Relaxed point defects in Zn2TeO5 (C2/c)

Each is one defect in a periodic cell, named by the atoms that it adds and removes. Nearby atoms may have rearranged, and its site needn't be the most stable one. Unless it was free, the lattice is the bulk crystal's, which may come from another functional.

One O vacancy (O59Te12Zn24, charge +2), loosely relaxed in r2SCAN:
95
Lattice="-10.2842 0 -0.0788 -2.4881 7.7967 -6.7024 -2.4881 -7.7967 -6.7024" pbc="T T T"
Te -5.004 0.018 -13.366
O -13.884 0.742 -12.389
Zn -9.336 -0.035 -11.859
O -10.804 1.719 -11.776
O -5.735 -0.912 -11.709
Zn -12.244 -0.071 -11.705
O -12.95 -1.801 -11.038
O -7.685 0.825 -11.004
O -10.526 -0.92 -10.396
O -5.381 -3.546 -10.291
Te -11.473 -2.572 -10.153
Te -11.453 2.608 -10.103
Te -6.507 -0.244 -10.032
O -12.419 0.982 -9.854
O -7.454 -1.788 -9.838
O -7.01 3.388 -9.812
O -9.996 -3.333 -9.257
O -4.908 -0.739 -9.2
O -9.97 1.824 -9.219
O -4.738 4.43 -9.14
Zn -10.572 -5.094 -8.609
O -12.137 -1.675 -8.479
Zn -10.641 0.092 -8.518
O -6.922 0.877 -8.469
Zn -10.631 5.267 -8.479
Zn -3.266 -5.095 -8.378
O -6.972 -4.334 -8.391
Zn -5.508 -2.601 -8.391
Zn -8.428 2.661 -8.406
O -12.087 3.482 -8.434
Zn -3.303 0.062 -8.32
Zn -3.265 5.341 -8.27
Zn -8.556 -2.555 -8.241
Zn -5.437 2.863 -8.182
O -9.117 -5.962 -7.651
O -9.071 -0.728 -7.697
O -3.943 1.813 -7.664
O -9.04 4.416 -7.742
O -3.937 -3.377 -7.621
O -11.774 -4.163 -7.177
O -6.667 -6.816 -6.952
O -6.686 -1.648 -7.004
O -11.812 0.957 -7.026
O -11.862 6.173 -6.986
O -6.658 3.589 -6.88
Te -12.761 -2.56 -6.814
Te -12.763 2.586 -6.786
Te -7.645 -5.195 -6.732
Te -7.624 -0.007 -6.721
Te -7.647 5.219 -6.748
O -8.616 -3.569 -6.474
O -3.473 -0.96 -6.479
O -8.535 1.651 -6.516
O -3.477 4.204 -6.483
O -8.612 6.847 -6.545
O -3.372 -6.09 -6.372
O -11.293 -1.805 -5.893
O -11.322 3.383 -5.864
O -6.201 -4.404 -5.794
O -6.142 0.743 -5.82
O -6.201 6.006 -5.802
Zn -11.728 -5.159 -5.5
Zn -11.934 -0.064 -5.165
Zn -4.621 -5.2 -5.083
O -3.059 -3.518 -5.063
Zn -6.847 -2.665 -5.096
O -8.291 -0.884 -5.067
Zn -9.775 2.534 -5.052
Zn -6.84 2.482 -5.109
O -8.356 4.35 -5.114
Zn -4.723 4.989 -5.095
Zn -11.982 5.098 -5.133
Zn -9.785 -2.646 -4.972
O -3.139 1.712 -5.034
Zn -4.633 -0.141 -4.939
O -10.431 -4.409 -4.325
O -5.224 -1.947 -4.29
O -10.399 0.792 -4.327
O -5.289 3.302 -4.281
O -8.018 -3.548 -3.643
O -2.832 -0.982 -3.64
O -7.99 1.626 -3.648
Te -3.721 -2.646 -3.377
Te -8.967 0.005 -3.381
Te -3.807 2.58 -3.36
O -9.921 3.575 -3.216
O -9.928 -1.62 -3.149
O -4.735 0.916 -3.095
O -7.505 -0.781 -2.478
O -2.342 1.833 -2.427
Zn -3.037 0.073 -1.788
O -4.416 -1.774 -1.713
Zn -5.984 0.097 -1.657
O -9.612 0.9 -1.695
O -1.492 -0.715 -0.89

One O vacancy (O59Te12Zn24, charge +1, atomic moments summing to 0.8 μB), loosely relaxed in r2SCAN:
95
Lattice="-10.2842 0 -0.0788 -2.4881 7.7967 -6.7024 -2.4881 -7.7967 -6.7024" pbc="T T T"
O -13.87 0.711 -12.419
Zn -9.319 -0.049 -11.853
O -5.693 -0.99 -11.785
O -10.815 1.73 -11.784
Zn -12.233 -0.077 -11.704
O -12.937 -1.814 -11.044
O -7.791 0.823 -11.008
O -10.533 -0.917 -10.393
O -5.361 -3.56 -10.3
Te -11.465 -2.573 -10.142
Te -6.34 -0.054 -10.072
Te -11.466 2.606 -10.11
O -12.426 0.981 -9.862
O -7.301 -1.636 -9.823
O -7.04 3.385 -9.816
O -9.968 -3.312 -9.249
O -9.992 1.837 -9.206
O -4.825 -0.811 -9.136
O -4.758 4.398 -9.139
Zn -10.577 -5.072 -8.605
O -12.123 -1.687 -8.465
Zn -10.637 0.094 -8.517
Zn -10.605 5.264 -8.499
Zn -3.276 -5.111 -8.354
O -6.98 -4.319 -8.405
Zn -5.509 -2.554 -8.428
O -6.934 0.934 -8.371
Zn -8.424 2.628 -8.388
O -12.106 3.484 -8.444
Zn -8.472 -2.491 -8.314
Zn -3.301 0.058 -8.303
Zn -3.266 5.309 -8.292
Zn -5.481 2.815 -8.185
O -9.132 -5.957 -7.657
O -9.081 -0.719 -7.678
O -3.949 1.813 -7.659
O -9.029 4.403 -7.743
O -3.949 -3.382 -7.621
O -11.786 -4.185 -7.162
O -11.835 6.149 -7.053
O -6.698 -6.815 -6.98
O -6.692 -1.634 -6.983
O -11.82 0.962 -7.024
O -6.662 3.582 -6.869
Te -12.773 -2.578 -6.807
Te -7.661 -5.183 -6.746
Te -7.623 0.017 -6.719
Te -2.491 2.593 -6.703
Te -7.639 5.211 -6.742
Te -2.51 7.773 -6.684
O -8.625 -3.553 -6.506
O -8.562 1.662 -6.467
O -3.488 4.201 -6.479
O -8.614 6.835 -6.55
O -3.374 -6.128 -6.364
O -3.46 -0.969 -6.449
O -11.306 -1.826 -5.883
O -11.329 3.388 -5.862
O -6.211 -4.398 -5.817
O -6.153 0.742 -5.768
O -6.197 5.993 -5.794
Zn -11.764 -5.2 -5.484
Zn -11.939 -0.078 -5.171
Zn -4.677 -5.259 -5.074
O -3.075 -3.54 -5.062
Zn -6.855 -2.655 -5.126
O -8.304 -0.877 -5.066
Zn -6.833 2.493 -5.091
O -8.353 4.348 -5.104
Zn -11.986 5.12 -5.15
Zn -9.779 -2.656 -4.997
O -3.15 1.707 -5.034
Zn -9.792 2.534 -5.038
Zn -4.668 5.083 -5.004
Zn -4.636 -0.153 -4.927
O -10.444 -4.419 -4.339
O -5.24 -1.957 -4.281
O -10.419 0.791 -4.316
O -5.282 3.341 -4.28
O -8.03 -3.55 -3.659
O -2.849 -1 -3.643
O -7.997 1.632 -3.635
Te -3.737 -2.668 -3.376
Te -8.971 0.003 -3.389
Te -3.808 2.589 -3.365
O -9.931 -1.624 -3.172
O -9.903 3.57 -3.191
O -4.746 0.929 -3.1
O -7.498 -0.777 -2.493
O -2.351 1.828 -2.424
Zn -3.047 0.065 -1.793
O -4.412 -1.781 -1.709
O -9.618 0.89 -1.702
Zn -5.987 0.102 -1.649
O -1.487 -0.731 -0.936

One Zn vacancy (O60Te12Zn23, charge -2), loosely relaxed in r2SCAN:
95
Lattice="-10.2842 0 -0.0788 -2.4881 7.7967 -6.7024 -2.4881 -7.7967 -6.7024" pbc="T T T"
O -13.803 0.791 -12.595
Zn -9.31 -0.087 -11.842
O -10.722 1.674 -11.769
O -5.664 -0.894 -11.722
Zn -12.332 -0.013 -11.71
O -12.887 -1.806 -11.063
O -7.793 0.766 -11.005
O -5.386 -3.537 -10.362
O -10.442 -1.005 -10.343
O -5.422 1.602 -10.302
Te -11.449 -2.602 -10.113
Te -6.347 0 -10.058
Te -11.422 2.598 -10.107
O -7.291 -1.651 -9.794
O -12.308 0.906 -9.809
O -7.22 3.592 -9.809
O -10.006 -3.397 -9.166
O -9.957 1.842 -9.161
O -4.815 4.499 -9.159
O -4.883 -0.77 -9.122
Zn -5.419 2.707 -8.597
Zn -5.548 -2.513 -8.482
O -12.137 -1.7 -8.469
Zn -10.641 0.082 -8.538
Zn -10.607 5.29 -8.499
Zn -10.64 -5.147 -8.428
O -6.949 -4.311 -8.402
O -7.042 0.857 -8.384
Zn -8.402 2.688 -8.356
O -12.074 3.482 -8.416
Zn -3.298 -5.079 -8.275
Zn -8.491 -2.528 -8.302
Zn -3.318 0.067 -8.335
Zn -3.255 5.291 -8.284
O -9.051 -5.956 -7.664
O -3.939 1.833 -7.66
O -9.076 4.432 -7.654
O -4.023 -3.323 -7.64
O -9.138 -0.776 -7.619
O -11.935 -4.225 -7.201
O -6.666 -6.859 -7.034
O -6.704 -1.639 -6.969
O -11.8 0.974 -7.002
O -6.66 3.563 -7.014
O -11.837 6.145 -7.037
Te -12.757 -7.749 -6.751
Te -12.771 2.598 -6.788
Te -7.584 -5.214 -6.719
Te -2.519 -2.629 -6.714
Te -7.655 -0.004 -6.719
Te -7.608 5.201 -6.741
O -3.574 -6.216 -6.56
O -8.542 -3.576 -6.456
O -3.415 -0.941 -6.457
O -8.586 1.649 -6.458
O -3.457 4.218 -6.464
O -8.561 6.832 -6.472
O -11.317 -1.88 -5.876
O -6.11 -4.484 -5.786
O -6.174 0.77 -5.819
O -11.328 3.366 -5.829
O -6.139 5.965 -5.826
Zn -11.949 -0.117 -5.214
Zn -11.941 5.146 -5.2
O -3.243 -3.409 -5.062
Zn -6.789 -2.727 -5.116
O -8.285 -0.872 -5.054
O -3.19 1.727 -5.056
Zn -6.828 2.522 -5.147
O -8.259 4.317 -5.074
Zn -4.379 -5.286 -4.977
Zn -9.854 -2.779 -4.984
Zn -4.627 -0.069 -4.991
Zn -9.792 2.505 -4.999
Zn -4.609 5.126 -4.969
O -10.371 -4.505 -4.313
O -5.303 -1.789 -4.262
O -10.427 0.738 -4.342
O -5.301 3.379 -4.293
O -7.923 -3.565 -3.611
O -2.864 -0.913 -3.624
O -8.015 1.648 -3.645
Te -3.804 -2.563 -3.384
Te -8.956 -0.001 -3.398
Te -3.828 2.611 -3.383
O -9.886 -1.656 -3.174
O -9.962 3.584 -3.235
O -4.778 0.981 -3.139
O -7.484 -0.745 -2.461
O -2.339 1.871 -2.488
O -9.62 0.888 -1.765
O -4.469 -1.696 -1.704
Zn -2.91 0.123 -1.75
Zn -5.918 0.08 -1.631
O -1.422 -0.779 -0.931

One Zn vacancy (O60Te12Zn23, charge -1, atomic moments summing to 0.9 μB), loosely relaxed in r2SCAN:
95
Lattice="-10.2842 0 -0.0788 -2.4881 7.7967 -6.7024 -2.4881 -7.7967 -6.7024" pbc="T T T"
O -13.803 0.772 -12.573
Zn -9.312 -0.09 -11.848
O -10.715 1.674 -11.766
O -5.667 -0.891 -11.724
Zn -12.298 -0.014 -11.705
O -12.882 -1.8 -11.069
O -7.793 0.768 -11.008
O -5.386 -3.533 -10.36
O -10.443 -1 -10.341
O -5.432 1.605 -10.324
Te -11.448 -2.603 -10.114
Te -6.358 -0.009 -10.057
Te -11.411 2.597 -10.109
O -7.29 -1.655 -9.79
O -12.313 0.915 -9.815
O -7.214 3.585 -9.807
O -10.012 -3.395 -9.157
O -9.956 1.843 -9.156
O -4.814 4.5 -9.161
O -4.881 -0.758 -9.128
Zn -5.424 2.71 -8.588
Zn -5.551 -2.51 -8.49
O -12.141 -1.699 -8.47
Zn -10.639 0.08 -8.537
Zn -10.604 5.281 -8.511
Zn -10.63 -5.15 -8.434
O -6.947 -4.308 -8.4
O -7.038 0.86 -8.388
O -12.076 3.483 -8.425
Zn -3.292 -5.075 -8.291
Zn -8.497 -2.529 -8.295
Zn -3.314 0.065 -8.321
Zn -8.402 2.688 -8.341
Zn -3.262 5.29 -8.283
O -9.049 -5.96 -7.654
O -4.022 -3.32 -7.653
O -3.938 1.838 -7.669
O -9.077 4.437 -7.654
O -9.136 -0.772 -7.62
O -11.954 -4.239 -7.212
O -6.656 -6.855 -7.03
O -6.705 -1.637 -6.979
O -11.806 0.971 -7.01
O -6.663 3.56 -7.018
O -11.839 6.154 -7.033
Te -12.772 2.6 -6.785
Te -2.484 -7.757 -6.672
Te -7.579 -5.213 -6.719
Te -2.523 -2.626 -6.716
Te -7.655 -0.002 -6.714
Te -7.603 5.199 -6.742
O -3.566 -6.21 -6.544
O -3.418 -0.943 -6.453
O -8.583 1.651 -6.455
O -3.452 4.227 -6.47
O -8.55 6.838 -6.467
O -8.533 -3.575 -6.448
O -11.318 -1.892 -5.876
O -6.103 -4.479 -5.784
O -6.173 0.77 -5.818
O -11.326 3.365 -5.834
O -6.133 5.964 -5.825
Zn -11.949 -0.118 -5.22
Zn -11.935 5.135 -5.183
O -3.246 -3.412 -5.065
Zn -6.789 -2.715 -5.131
O -8.285 -0.881 -5.052
O -3.191 1.729 -5.056
Zn -6.832 2.52 -5.145
O -8.255 4.32 -5.073
Zn -4.402 -5.275 -4.964
Zn -9.846 -2.773 -4.983
Zn -4.631 -0.065 -4.983
Zn -9.794 2.499 -5
Zn -4.608 5.118 -4.972
O -10.365 -4.51 -4.326
O -5.305 -1.79 -4.262
O -10.43 0.732 -4.34
O -5.304 3.377 -4.291
O -7.929 -3.566 -3.624
O -2.862 -0.916 -3.63
O -8.021 1.647 -3.637
Te -3.809 -2.56 -3.384
Te -8.955 -0.004 -3.401
Te -3.827 2.613 -3.385
O -9.886 -1.662 -3.165
O -9.968 3.587 -3.242
O -4.771 0.98 -3.13
O -7.491 -0.746 -2.451
O -2.335 1.874 -2.482
Zn -2.928 0.118 -1.771
O -9.62 0.882 -1.751
O -4.47 -1.694 -1.703
Zn -5.919 0.079 -1.63
O -1.429 -0.768 -0.934

One interstitial O atom (O61Te12Zn24, charge -2), loosely relaxed in r2SCAN:
97
Lattice="-10.2842 0 -0.0788 -2.4881 7.7967 -6.7024 -2.4881 -7.7967 -6.7024" pbc="T T T"
O -13.797 0.778 -12.559
Zn -9.285 -0.068 -11.844
O -10.754 1.62 -11.772
O -5.619 -0.875 -11.745
Zn -12.242 -0.069 -11.713
O -12.902 -1.831 -11.08
O -7.724 0.78 -11.011
O -10.46 -0.974 -10.377
O -5.355 -3.553 -10.325
O -5.287 1.634 -10.316
Te -11.452 -2.586 -10.11
Te -6.266 0.018 -10.072
Te -11.339 2.551 -10.085
O -7.218 -1.623 -9.81
O -12.347 0.942 -9.829
O -7.164 3.503 -9.824
O -9.983 -3.377 -9.195
O -4.811 -0.749 -9.147
O -9.916 1.743 -9.142
O -4.937 4.531 -8.916
Zn -10.648 -5.12 -8.527
Zn -5.464 -2.496 -8.457
O -12.106 -1.692 -8.505
Zn -10.656 -0.032 -8.451
Zn -5.463 2.706 -8.461
Zn -10.59 5.246 -8.506
O -6.992 -4.321 -8.413
O -6.907 0.889 -8.398
Zn -8.393 2.678 -8.351
O -12.062 3.47 -8.445
Zn -3.292 -5.102 -8.333
Zn -8.453 -2.549 -8.331
Zn -3.249 0.039 -8.286
Zn -3.281 5.295 -8.32
O -3.811 -3.277 -7.877
O -9.135 -6.038 -7.695
O -8.999 -0.76 -7.717
O -9.047 4.417 -7.667
O -3.915 1.833 -7.64
O -11.822 6.17 -7.055
O -6.697 -6.842 -7.027
O -11.862 -4.286 -7.046
O -11.781 0.994 -7.017
O -6.665 3.541 -6.952
O -6.626 -1.665 -6.944
Te -12.766 -7.779 -6.795
Te -7.703 -5.234 -6.763
Te -12.75 2.605 -6.779
Te -7.576 5.215 -6.759
Te -7.581 -0.017 -6.732
Te -2.532 -2.656 -6.567
O -3.458 -6.164 -6.473
O -8.674 -3.61 -6.539
O -8.547 1.615 -6.487
O -8.576 6.82 -6.478
O -3.395 -0.92 -6.42
O -3.4 4.248 -6.446
O -11.16 -1.676 -6.195
O -11.28 3.378 -5.861
O -6.301 -4.491 -5.79
O -6.123 0.765 -5.817
O -6.128 5.976 -5.79
O -4.154 -3.271 -5.449
Zn -11.936 -0.12 -5.224
Zn -11.951 5.121 -5.196
Zn -4.661 -5.257 -5.054
Zn -11.905 -5.25 -5.124
Zn -9.972 -2.712 -5.06
Zn -6.682 -2.697 -5.071
O -8.262 -0.888 -5.078
Zn -6.807 2.519 -5.134
O -8.268 4.333 -5.081
O -3.133 1.752 -5.033
Zn -9.739 2.52 -5.035
Zn -4.607 5.123 -4.953
Zn -4.632 -0.131 -4.926
O -2.063 -3.236 -4.641
O -10.247 -4.521 -4.369
O -10.413 0.759 -4.357
O -5.269 3.375 -4.301
O -5.391 -1.711 -3.993
O -2.885 -0.91 -3.669
O -7.984 1.608 -3.671
O -7.871 -3.622 -3.582
Te -3.727 -2.66 -3.533
Te -8.957 -0.021 -3.435
Te -3.811 2.602 -3.369
O -9.922 -1.669 -3.224
O -9.869 3.53 -3.215
O -4.787 0.991 -3.138
O -7.549 -0.768 -2.438
O -2.363 1.823 -2.43
Zn -3.029 0.023 -1.791
O -9.637 0.882 -1.772
O -4.449 -1.684 -1.666
Zn -5.912 -0.009 -1.682
O -1.449 -0.75 -0.94

One interstitial O atom (O61Te12Zn24, charge -1, atomic moments summing to 0.9 μB), loosely relaxed in r2SCAN:
97
Lattice="-10.2842 0 -0.0788 -2.4881 7.7967 -6.7024 -2.4881 -7.7967 -6.7024" pbc="T T T"
O -13.78 0.754 -12.572
Zn -9.294 -0.079 -11.849
O -10.759 1.67 -11.777
O -5.619 -0.88 -11.744
Zn -12.234 -0.077 -11.711
O -12.902 -1.833 -11.063
O -7.744 0.756 -10.998
O -10.473 -0.964 -10.374
O -5.349 -3.558 -10.33
O -5.318 1.638 -10.328
Te -11.442 -2.593 -10.12
Te -6.27 0.007 -10.073
Te -11.373 2.576 -10.095
O -12.363 0.957 -9.853
O -7.213 -1.637 -9.813
O -7.203 3.519 -9.79
O -9.974 -3.368 -9.199
O -9.933 1.785 -9.162
O -4.809 -0.75 -9.149
O -4.927 4.518 -8.939
Zn -10.622 -5.125 -8.545
Zn -5.471 -2.504 -8.475
O -12.085 -1.693 -8.485
Zn -10.626 0.02 -8.478
Zn -5.47 2.693 -8.464
Zn -10.599 5.253 -8.503
O -6.974 -4.315 -8.413
Zn -8.441 -2.536 -8.351
O -6.913 0.883 -8.399
O -12.074 3.476 -8.445
Zn -3.28 -5.105 -8.327
Zn -3.258 0.06 -8.297
Zn -8.411 2.67 -8.32
Zn -3.279 5.291 -8.31
O -3.826 -3.283 -7.846
O -9.108 -6.009 -7.686
O -9.013 -0.761 -7.711
O -9.064 4.421 -7.658
O -3.923 1.831 -7.64
O -11.833 -4.272 -7.077
O -11.829 6.156 -7.054
O -6.676 -6.832 -7.005
O -6.626 -1.656 -6.958
O -11.794 0.979 -7.031
O -6.675 3.541 -6.956
Te -7.666 -5.216 -6.758
Te -12.754 2.599 -6.779
Te -12.75 -2.623 -6.744
Te -7.584 -0.015 -6.737
Te -7.594 5.204 -6.747
O -3.431 -6.161 -6.46
O -8.628 -3.583 -6.531
O -8.552 1.613 -6.485
O -8.565 6.83 -6.486
O -3.383 -0.945 -6.42
O -3.409 4.238 -6.445
O -11.155 -1.717 -6.108
O -11.286 3.365 -5.858
O -6.247 -4.454 -5.8
O -6.128 0.761 -5.812
O -6.135 5.97 -5.806
O -4.049 -3.345 -5.392
Zn -11.895 -5.299 -5.16
Zn -11.939 -0.116 -5.213
Zn -11.948 5.113 -5.191
Zn -9.827 -2.691 -5.07
Zn -6.758 -2.679 -5.087
O -8.269 -0.896 -5.08
Zn -6.802 2.512 -5.135
O -8.272 4.33 -5.079
Zn -4.663 -5.302 -5.01
O -3.139 1.728 -5.036
Zn -9.745 2.511 -5.028
Zn -4.61 5.117 -4.963
Zn -4.622 -0.115 -4.934
O -2.194 -3.333 -4.686
O -10.302 -4.469 -4.358
O -10.416 0.757 -4.354
O -5.269 3.368 -4.298
O -5.395 -1.73 -4.066
O -2.89 -0.939 -3.656
O -7.987 1.61 -3.669
O -7.918 -3.589 -3.611
Te -3.803 -2.624 -3.417
Te -8.961 -0.018 -3.427
Te -3.805 2.601 -3.372
O -9.926 -1.661 -3.216
O -9.869 3.537 -3.208
O -4.767 0.979 -3.121
O -7.538 -0.769 -2.446
O -2.349 1.834 -2.436
Zn -3.009 0.061 -1.779
O -9.633 0.879 -1.767
O -4.468 -1.693 -1.681
Zn -5.931 0.024 -1.673
O -1.455 -0.753 -0.936
Te -10.278 0.004 -0.091

One interstitial Zn atom (O60Te12Zn25, charge +2), loosely relaxed in r2SCAN:
97
Lattice="-10.2842 0 -0.0788 -2.4881 7.7967 -6.7024 -2.4881 -7.7967 -6.7024" pbc="T T T"
O -13.65 0.791 -12.67
Zn -9.204 0.003 -11.953
O -10.69 1.69 -11.785
O -5.461 -0.806 -11.736
Zn -12.174 -0.025 -11.731
O -12.881 -1.78 -11.059
O -7.649 0.753 -11.04
O -10.397 -1.06 -10.274
O -5.229 1.678 -10.31
Te -11.535 -2.627 -10.081
Te -6.162 0.044 -10.103
Te -11.361 2.622 -10.136
O -7.055 -1.652 -9.927
O -12.293 0.947 -9.876
O -7.116 3.532 -9.717
Zn -8.789 -1.878 -9.397
O -4.665 4.514 -9.272
O -9.915 1.819 -9.2
O -4.787 -0.789 -9.129
O -10.053 -3.316 -9.014
Zn -10.599 -5.234 -8.594
Zn -5.614 -2.539 -8.455
Zn -10.66 0.186 -8.456
O -6.988 0.812 -8.465
Zn -5.436 2.757 -8.483
O -12.101 3.457 -8.453
Zn -10.588 5.301 -8.483
O -6.818 -4.352 -8.39
O -12.177 -1.701 -8.426
Zn -3.335 -5.146 -8.341
Zn -3.292 0.122 -8.342
Zn -8.437 2.702 -8.331
Zn -3.309 5.341 -8.034
O -9.019 -5.906 -7.689
O -4.001 -3.404 -7.655
O -9.149 -0.883 -7.675
O -3.937 1.856 -7.659
O -9.037 4.459 -7.619
O -6.605 -6.824 -7.033
O -11.713 -4.077 -7.009
Zn -9.938 -2.711 -6.951
O -6.625 -1.629 -6.951
O -11.834 0.939 -7.023
O -11.809 6.143 -7.031
O -6.608 3.584 -6.937
Te -12.678 -7.755 -6.801
Te -7.529 -5.177 -6.759
Te -7.602 -0.041 -6.772
Te -12.757 2.594 -6.801
Te -2.628 -2.578 -6.704
Te -7.585 5.201 -6.674
O -8.599 1.578 -6.576
O -8.494 6.867 -6.463
O -3.283 -6.073 -6.44
O -3.503 -0.94 -6.427
O -3.45 4.213 -6.431
O -8.455 -3.621 -6.291
O -6.158 0.792 -5.874
O -11.295 3.358 -5.872
O -6.097 -4.425 -5.78
O -11.357 -1.829 -5.83
O -6.139 5.952 -5.693
Zn -11.892 -5.324 -5.256
Zn -12.026 0.025 -5.177
Zn -11.927 5.114 -5.158
Zn -6.95 -2.687 -5.102
O -8.261 -0.869 -5.088
O -3.175 1.717 -5.077
Zn -9.745 2.476 -5.076
Zn -6.748 2.499 -5.147
Zn -4.578 -5.262 -4.978
O -3.176 -3.462 -5.027
Zn -4.724 -0.104 -4.972
O -8.278 4.306 -5.004
Zn -4.553 5.048 -5
O -10.376 -4.471 -4.376
O -10.401 0.73 -4.376
O -5.314 -1.86 -4.235
O -5.294 3.376 -4.212
Zn -11.02 -2.685 -4.094
O -8.006 1.654 -3.726
O -2.828 4.206 -3.661
O -2.803 -0.989 -3.634
O -7.9 -3.566 -3.524
Te -8.927 -0.013 -3.46
Te -3.785 2.582 -3.377
Te -3.834 -2.571 -3.334
O -9.944 3.532 -3.156
O -4.731 0.925 -3.139
O -9.906 -1.59 -2.998
O -7.474 -0.732 -2.486
O -2.289 1.772 -2.545
Zn -2.966 0.082 -1.798
O -9.587 0.918 -1.79
O -4.36 -1.725 -1.641
Zn -5.938 0.113 -1.637
O -1.456 -0.682 -0.833

One interstitial Te atom (O60Te13Zn24, charge +6), loosely relaxed in r2SCAN:
97
Lattice="-10.2842 0 -0.0788 -2.4881 7.7967 -6.7024 -2.4881 -7.7967 -6.7024" pbc="T T T"
Te -5.024 0.078 -13.313
O -13.514 0.95 -12.64
Zn -12.111 -0.19 -11.684
O -5.407 -0.745 -11.588
Zn -9.073 -0.335 -11.627
O -12.912 -1.796 -10.991
O -7.659 0.789 -11.018
O -10.523 -0.944 -10.38
O -5.454 -3.551 -10.35
Te -11.454 -2.641 -10.134
O -7.385 -1.625 -9.995
Te -6.317 -0.05 -9.973
Te -11.418 2.618 -10.043
O -12.422 1.038 -9.892
O -5.226 1.501 -9.909
O -7.217 3.564 -9.907
O -9.9 1.82 -9.36
O -4.774 4.391 -9.307
O -9.951 -3.333 -9.203
O -4.958 -0.906 -8.985
Zn -13.395 -5.154 -8.591
Zn -8.493 -2.309 -8.495
O -12.073 -1.735 -8.455
Zn -10.683 0.112 -8.505
O -12.12 3.522 -8.486
O -6.942 -4.301 -8.41
Zn -3.432 0.117 -8.37
O -7.168 0.749 -8.402
Zn -8.398 2.655 -8.381
Zn -5.472 -2.63 -8.301
Zn -5.423 2.754 -8.321
Zn -10.715 5.364 -8.286
Zn -3.462 5.359 -8.194
O -9.092 -5.982 -7.781
O -9.09 4.439 -7.758
O -3.82 -3.48 -7.657
O -9.28 -0.792 -7.566
O -3.926 1.829 -7.563
O -11.668 -4.277 -7.183
O -6.715 3.548 -7.101
O -6.944 -1.809 -7.004
O -11.765 1.011 -7.019
O -6.525 -6.851 -6.868
O -11.79 6.305 -6.874
Te -7.364 -5.222 -6.791
Te -12.753 2.617 -6.772
Te -7.665 5.19 -6.762
Te -2.507 -2.509 -6.739
Te -7.764 -0.073 -6.719
O -8.841 -3.823 -6.605
O -8.554 6.857 -6.559
O -3.468 -0.926 -6.511
O -8.594 1.64 -6.502
O -3.485 4.24 -6.472
Te -10.238 -5.175 -6.406
O -3.229 -6.024 -6.166
O -6.204 0.612 -5.892
O -11.333 3.441 -5.871
O -6.141 5.852 -5.87
O -11.326 -1.868 -5.847
O -6.207 -4.26 -5.744
Zn -6.786 2.423 -5.496
O -8.578 -5.948 -5.291
Zn -11.923 -0.054 -5.201
O -3.189 -3.419 -5.108
Zn -9.792 2.504 -5.092
O -8.282 4.32 -5.118
Zn -11.966 5.159 -5.083
Zn -4.745 -5.26 -4.982
Zn -6.873 -2.506 -4.998
O -8.396 -0.933 -4.996
Zn -4.609 -0.064 -5.032
O -3.156 1.679 -5.028
Zn -4.662 4.978 -4.968
Zn -9.864 -2.45 -4.735
O -10.581 -4.482 -4.617
Zn -2.189 -4.997 -4.412
O -5.293 -1.751 -4.254
O -10.458 0.796 -4.265
O -5.385 3.207 -4.215
O -8.24 -3.507 -3.824
O -8.007 1.561 -3.831
O -2.857 -0.938 -3.645
Te -3.831 -2.558 -3.388
Te -3.738 2.545 -3.394
Te -9.016 0.05 -3.312
O -9.928 3.559 -3.311
O -9.998 -1.573 -2.964
O -4.771 0.98 -3.008
Zn -6.852 2.703 -2.88
O -7.563 -0.765 -2.437
O -2.332 1.857 -2.371
Zn -2.941 0.057 -1.814
O -4.416 -1.728 -1.703
Zn -5.893 -0.146 -1.745
O -9.697 0.941 -1.662
O -1.538 -0.7 -0.721
